Relaxed point defects in Co2TiGa (Fm-3m)

Each is one defect in a periodic cell, named by the atoms that it adds and removes. Nearby atoms may have rearranged, and its site needn't be the most stable one. Unless it was free, the lattice is the bulk crystal's, which may come from another functional.

One Co vacancy (Co31Ga16Ti16, net moment 1.9 μB), relaxed in r2SCAN:
63
Lattice="5.8885 -5.8885 5.6728 5.8885 5.8885 5.6728 -5.8885 5.8885 5.6728" pbc="T T T"
Ga 2.945 -2.941 2.836
Ga 0.016 0.016 2.832
Ti 2.874 0.07 2.783
Ga -2.941 2.945 2.836
Ti 0.07 2.874 2.783
Ga 2.928 2.928 2.832
Co 1.47 -1.465 4.25
Co 4.395 -1.451 4.234
Co -1.465 1.47 4.25
Co 4.41 1.474 4.25
Co -1.451 4.395 4.234
Co 1.474 4.41 4.25
Co 1.472 1.472 4.295
Co 4.437 4.437 4.275
Ti 2.947 -2.94 5.669
Ga 2.947 -0.002 5.669
Ti 5.884 -0.003 5.669
Ti -2.94 2.947 5.669
Ga -0.002 2.947 5.669
Ti 2.946 2.946 5.677
Ga 5.888 2.947 5.673
Ti -0.003 5.884 5.669
Ga 2.947 5.888 5.673
Co 4.432 -1.488 7.087
Co 7.361 -1.441 7.091
Co 1.472 1.472 7.091
Co 4.418 1.472 7.091
Co 7.361 1.472 7.091
Co -1.488 4.432 7.087
Co 1.472 4.418 7.091
Co 4.432 4.432 7.095
Co 7.361 4.385 7.091
Co -1.441 7.361 7.091
Co 1.472 7.361 7.091
Co 4.385 7.361 7.091
Ti 2.946 -0.002 8.505
Ga 5.888 -0.003 8.509
Ti 8.837 -0.003 8.513
Ti -0.002 2.946 8.505
Ga 2.947 2.947 8.513
Ti 5.884 2.947 8.513
Ga -0.003 5.888 8.509
Ti 2.947 5.884 8.513
Ti -0.003 8.837 8.513
Co 1.474 -1.465 9.932
Co -1.465 1.474 9.932
Co 1.472 1.472 9.887
Co 4.41 1.47 9.932
Co 7.361 1.472 9.927
Co 1.47 4.41 9.932
Co 4.395 4.395 9.948
Co 1.472 7.361 9.927
Ga 2.928 0.016 11.35
Ga 0.016 2.928 11.35
Ga 5.885 2.945 11.346
Ga 2.945 5.885 11.346
Ti 5.886 5.886 11.349
Ti 0.07 0.07 11.399
Ti 2.874 2.874 11.399
Co 4.401 4.401 12.768
Co 7.361 4.415 12.764
Co 4.415 7.361 12.764
Ga 5.886 5.886 14.186

One Ti vacancy (Co32Ga16Ti15, net moment 1.6 μB), relaxed in r2SCAN:
63
Lattice="5.8885 -5.8885 5.6728 5.8885 5.8885 5.6728 -5.8885 5.8885 5.6728" pbc="T T T"
Co -0.074 0.074 0.11
Co 1.431 -1.431 1.391
Ga 2.939 -2.939 2.848
Ga -0.025 0.025 2.837
Ti 2.931 -0.005 2.839
Ga -2.939 2.939 2.842
Ti -0.075 2.889 2.794
Co 1.447 4.399 4.238
Co 1.482 -1.483 4.277
Co 4.414 -1.474 4.264
Co -1.473 1.473 4.3
Co 1.456 1.47 4.253
Co 4.406 1.472 4.255
Co -4.441 4.441 4.286
Co -1.469 4.411 4.253
Co 4.42 4.432 4.272
Ti 3.003 -3.004 5.729
Ga 5.867 -2.957 5.676
Ti -0.004 0.004 5.688
Ga 2.938 0.001 5.678
Ti 5.885 -0.002 5.673
Ti -2.949 2.949 5.681
Ga 0 2.949 5.678
Ti 2.938 2.953 5.666
Co 1.481 -1.481 7.098
Co 7.34 -1.483 7.089
Co 4.412 -1.442 7.093
Co -1.474 1.474 7.103
Co 1.471 1.475 7.096
Co 4.411 1.475 7.093
Co 7.358 1.473 7.096
Co -1.474 4.418 7.096
Co 1.482 4.436 7.089
Co 4.444 4.422 7.059
Ga 8.819 -2.944 8.508
Ga 0.003 -0.003 8.538
Ti 2.927 0.003 8.522
Ga 5.885 0.002 8.51
Ti 8.839 -0.003 8.519
Ti 0.003 2.938 8.519
Ga 2.944 2.958 8.508
Ti 5.893 2.957 8.512
Ga -0.002 5.892 8.51
Ti 3 5.963 8.466
Co -1.459 1.459 9.911
Co 1.456 1.468 9.945
Co 4.417 1.482 9.928
Co 7.362 1.475 9.937
Co 1.489 4.441 9.911
Co 4.418 4.432 9.925
Co 1.477 7.358 9.926
Ga 2.96 0 11.336
Ti 5.891 0.003 11.346
Ga 8.845 0.021 11.349
Ti 2.936 2.95 11.339
Ga -0.001 8.817 11.336
Ga 5.887 2.95 11.351
Ga 2.94 5.889 11.351
Co 1.466 1.444 12.731
Co 4.413 1.477 12.766
Co 7.331 1.476 12.766
Co 4.413 4.417 12.769
Ti 5.886 2.961 14.195

One Ga vacancy (Co32Ga15Ti16, net moment 0.8 μB), relaxed in r2SCAN:
63
Lattice="5.8885 -5.8885 5.6728 5.8885 5.8885 5.6728 -5.8885 5.8885 5.6728" pbc="T T T"
Ti -0.006 0.009 0.008
Co -1.451 1.499 1.446
Co 1.463 1.477 1.431
Ga -2.942 2.949 2.84
Co 2.907 2.982 2.891
Co 4.384 1.504 4.239
Co 4.408 -1.469 4.254
Co 1.468 1.445 4.253
Co -1.46 1.493 4.259
Co -4.417 4.42 4.257
Co -1.504 4.42 4.258
Ti 2.868 3.02 5.576
Ti 0.068 5.82 5.617
Ti 2.945 -2.944 5.678
Ga 5.88 -2.945 5.679
Ga 2.942 0.004 5.675
Ti 5.878 0.01 5.668
Ga 5.884 2.946 5.675
Ga 0.002 2.959 5.677
Ga 2.93 5.886 5.677
Co 1.469 -1.468 7.095
Co 4.423 -1.466 7.099
Co 1.471 1.487 7.086
Co 4.387 1.501 7.069
Co 7.355 1.466 7.099
Co -1.469 4.417 7.091
Co 1.471 4.417 7.13
Co 4.402 4.417 7.086
Co 7.356 4.419 7.095
Co -1.445 7.334 7.072
Co 1.472 7.358 7.091
Ga -0.001 0.011 8.513
Ti 2.943 0.011 8.509
Ga 5.891 -0.003 8.515
Ti -0.002 2.946 8.518
Ga 2.942 2.946 8.515
Ti 5.877 2.945 8.509
Ga 8.828 2.942 8.513
Ti -2.946 5.917 8.497
Ga -0.002 5.891 8.509
Ti 2.943 5.89 8.518
Ga 5.878 5.889 8.513
Ti 6.004 -2.858 8.56
Ti 8.746 -0.115 8.56
Co 1.471 1.476 9.935
Co 4.425 1.463 9.93
Co 7.357 1.504 9.93
Co 10.284 1.46 9.931
Co 1.468 4.42 9.936
Co 4.412 4.417 9.935
Co 7.357 4.417 9.93
Co 1.469 7.368 9.927
Ga 2.944 0.005 11.347
Ga 5.883 2.945 11.347
Ti 2.943 2.945 11.403
Ga 2.945 5.897 11.352
Ti 5.88 5.894 11.353
Ti 2.944 8.832 11.351
Co 1.455 4.433 12.719
Co 4.411 4.425 12.777
Co 4.389 7.34 12.791
Ti 5.86 2.946 14.17
Co 4.444 4.421 15.598
